Relaxed crystal structures

CsDyCdS3 (Cmcm), relaxed in r2SCAN+rVV10:
{"group": "Cmcm", "cell": {"a": 4.105, "b": 15.341, "c": 10.69}, "sites": [["Cs", "4c", 0, 0.2612, 0.25], ["Dy", "4a", 0, 0, 0], ["Cd", "4c", 0, 0.5449, 0.25], ["S", "4c", 0, 0.9454, 0.25], ["S", "8f", 0, 0.3823, 0.5436]]}

CsDySeS (P63mc), relaxed in r2SCAN+rVV10:
{"group": "P6_3mc", "cell": {"a": 4.122, "c": 16.307}, "sites": [["Cs", "2b", "1/3", "2/3", 0.7386], ["Dy", "2a", 0, 0, -0.0042], ["S", "2b", "1/3", "2/3", 0.0832], ["Se", "2b", "1/3", "2/3", 0.398]]}

CsDySeS (R3m), relaxed in r2SCAN+rVV10:
{"group": "R3m", "cell": {"a": 4.124, "c": 24.507}, "sites": [["Cs", "3a", 0, 0, 0], ["Dy", "3a", 0, 0, 0.5048], ["S", "3a", 0, 0, 0.2296], ["Se", "3a", 0, 0, 0.7731]]}

Cs2DyLuSe2S2 (Pm), relaxed in r2SCAN+rVV10:
{"group": "Pm", "cell": {"a": 7.075, "b": 4.086, "c": 8.496, "beta": 106.11}, "sites": [["Dy", "1a", 0, 0, 0], ["Lu", "1b", 0.4995, 0.5, 0.0001], ["S", "1a", 0.7192, 0, 0.1719], ["S", "1b", 0.2291, 0.5, 0.1738], ["Cs", "1a", 0.4952, 0, 0.4852], ["Cs", "1b", 0.9947, 0.5, 0.4857], ["Se", "1a", 0.2723, 0, 0.8069], ["Se", "1b", 0.7647, 0.5, 0.8058]]}

Cs2NdDySe2S2 (Pm), relaxed in r2SCAN+rVV10:
{"group": "Pm", "cell": {"a": 7.277, "b": 4.2, "c": 8.539, "beta": 106.48}, "sites": [["Dy", "1a", 0, 0, 0], ["Nd", "1b", 0.5008, 0.5, 0.0004], ["S", "1a", 0.7357, 0, 0.1789], ["S", "1b", 0.2169, 0.5, 0.175], ["Cs", "1a", 0.4952, 0, 0.4867], ["Cs", "1b", 0.9964, 0.5, 0.4855], ["Se", "1a", 0.2601, 0, 0.8008], ["Se", "1b", 0.7751, 0.5, 0.8032]]}
